Relaxed surfaces of Rb2Zn3F8 (C2/m)

Miller indices refer to the conventional cell with roughly a = 12.9 Å, b = 6.3 Å, c = 5.4 Å, beta = 108.5°. A slab's termination, or an adsorbate's site, needn't be the most stable one. Unless it was free, the lattice is the bulk crystal's, which may come from another functional.

A (31-1) slab (32 F, 8 Rb and 12 Zn atoms), relaxed in r2SCAN+rVV10:
52
Lattice="7.6487 0 0 0.2633 8.272 0 0 0 28.3572" pbc="T T F"
F 7.546 5.905 7.976
F 4.546 4.999 8.314
F 4.56 7.831 8.477
Zn 5.908 6.343 8.79
Rb 1.893 7.378 9.128
Rb 0.79 3.701 9.21
Zn 4.99 0.932 9.615
F 5.933 2.598 9.594
F 3.317 2.259 9.743
F 6.775 7.927 9.798
Zn 4.457 4.009 10.003
F 2.868 5.183 10.503
F 6.028 5.186 10.466
F 1.591 0.356 11.544
F 4.575 0.739 11.51
Zn 2.944 1.804 11.867
F 1.578 3.222 11.893
F 4.218 3.497 12.042
Rb 6.754 2.355 12.412
Zn 2.659 4.834 12.465
Rb 6.173 6.898 12.527
F 1.003 5.957 12.978
F 3.557 6.527 13.036
Zn 2.018 7.767 13.37
F 2.95 1.049 13.713
F 0.037 0.355 13.948
F 2.557 4.361 14.409
F 7.293 3.667 14.644
Zn 0.84 5.22 14.987
F 6.95 6.46 15.321
F 1.855 7.031 15.379
Rb 4.334 6.09 15.831
Rb 3.489 2.361 15.945
Zn 7.848 8.154 15.892
F 6.026 1.219 16.315
F 1.017 1.494 16.464
Zn 7.299 2.911 16.49
F 5.668 3.976 16.847
F 1.004 4.359 16.813
F 4.479 7.802 17.891
F 7.639 7.804 17.854
Zn 5.786 0.707 18.354
F 6.927 2.456 18.615
F 3.732 5.06 18.559
Zn 5.253 3.784 18.742
F 4.31 2.118 18.763
Rb 1.805 1.015 19.147
Rb 0.965 5.61 19.229
Zn 4.599 6.645 19.568
F 5.946 5.157 19.88
F 5.961 7.989 20.043
F 2.961 7.083 20.382

A (110) slab (16 F, 4 Rb and 6 Zn atoms), relaxed in r2SCAN+rVV10:
26
Lattice="5.3669 0 0 -2.0443 6.8893 0 0 0 25.9891" pbc="T T F"
F 4.275 0.009 8.443
Rb 3.509 2.791 8.401
F 1.083 4.061 8.415
Zn 0.741 5.796 9.055
F -1.11 5.192 9.48
F 1.877 0.748 9.614
Zn -2.008 6.847 10.123
F 4.367 1.524 10.796
F 1.619 5.885 10.907
Zn 2.726 0.739 11.642
Rb -0.039 3.83 11.762
F -1.012 6.612 11.853
F 2.197 2.499 12.403
F 3.17 0.382 13.587
F 4.335 3.158 14.136
Rb 3.361 5.94 14.227
Zn 2.641 2.142 14.347
F 1.703 3.885 15.082
F 1 1.357 15.193
Zn -0.036 2.923 15.866
F 3.49 2.133 16.375
F -0.934 4.578 16.509
Zn 2.581 3.974 16.934
F 1.092 2.872 17.546
Rb 1.858 0.09 17.588
F 2.24 5.709 17.574

A (100) slab (16 F, 4 Rb and 6 Zn atoms), relaxed in r2SCAN+rVV10:
26
Lattice="5.3669 0 0 0 6.3001 0 0 0 27.5782" pbc="T T F"
Rb 3.28 0 8.177
F 0.188 0 9.436
F 2.365 1.773 9.719
F 5.137 3.15 9.651
F 2.365 4.527 9.719
Zn 0.663 1.541 10.697
Zn 0.663 4.759 10.697
Zn 3.358 3.15 10.754
F 4.371 1.764 11.779
F 1.572 3.15 11.82
F 4.371 4.536 11.779
F 1.174 0 11.885
Rb 3.302 0 13.494
Rb 0.021 3.15 14.084
F 2.148 3.15 15.693
F 1.751 0 15.758
F 4.319 1.386 15.799
F 4.319 4.914 15.799
Zn 5.332 0 16.824
Zn 2.66 1.609 16.881
Zn 2.66 4.691 16.881
F 3.553 0 17.927
F 0.958 1.377 17.859
F 0.958 4.923 17.859
F 3.135 3.15 18.142
Rb 0.042 3.15 19.402

A (111) slab (24 F, 6 Rb and 9 Zn atoms), relaxed in r2SCAN+rVV10:
39
Lattice="7.1862 0 0 -1.2349 8.1835 0 0 0 28.1909" pbc="T T F"
F 1.257 4.162 8.998
F 3.866 6.082 9.358
F 4.37 0.985 9.937
Rb 0.042 1.852 9.857
Zn 2.827 4.473 9.965
F 4.602 3.675 10.339
Rb -0.654 5.521 10.607
Zn 3.287 7.41 10.677
F 2.263 2.908 11.232
F 2.047 5.983 11.152
F 5.079 7.611 11.464
Zn 4.097 2.192 11.566
F 3.95 0.316 12.402
F 6.112 1.986 12.35
Zn 5.869 0.114 13.315
F 3.983 3.158 13.325
F 6.298 4.873 13.336
Rb 1.978 4.947 13.624
F -0.799 7.724 14.032
Zn 5.815 3.067 14.095
F 4.008 6.593 14.158
Rb 2.466 1.186 14.566
F 5.332 1.26 14.855
F 0.461 2.975 14.866
Zn 5.761 6.019 14.876
F 5.519 4.147 15.841
F 0.494 5.817 15.788
Zn 0.347 3.941 16.624
F 5.316 6.706 16.726
F 2.397 0.151 17.039
F 2.181 3.226 16.959
Zn -0.078 6.907 17.514
Rb 5.098 0.612 17.584
F -0.158 2.458 17.852
Zn 1.617 1.66 18.226
Rb 4.402 4.281 18.334
F 0.074 5.148 18.254
F 0.578 0.051 18.833
F 3.187 1.971 19.192
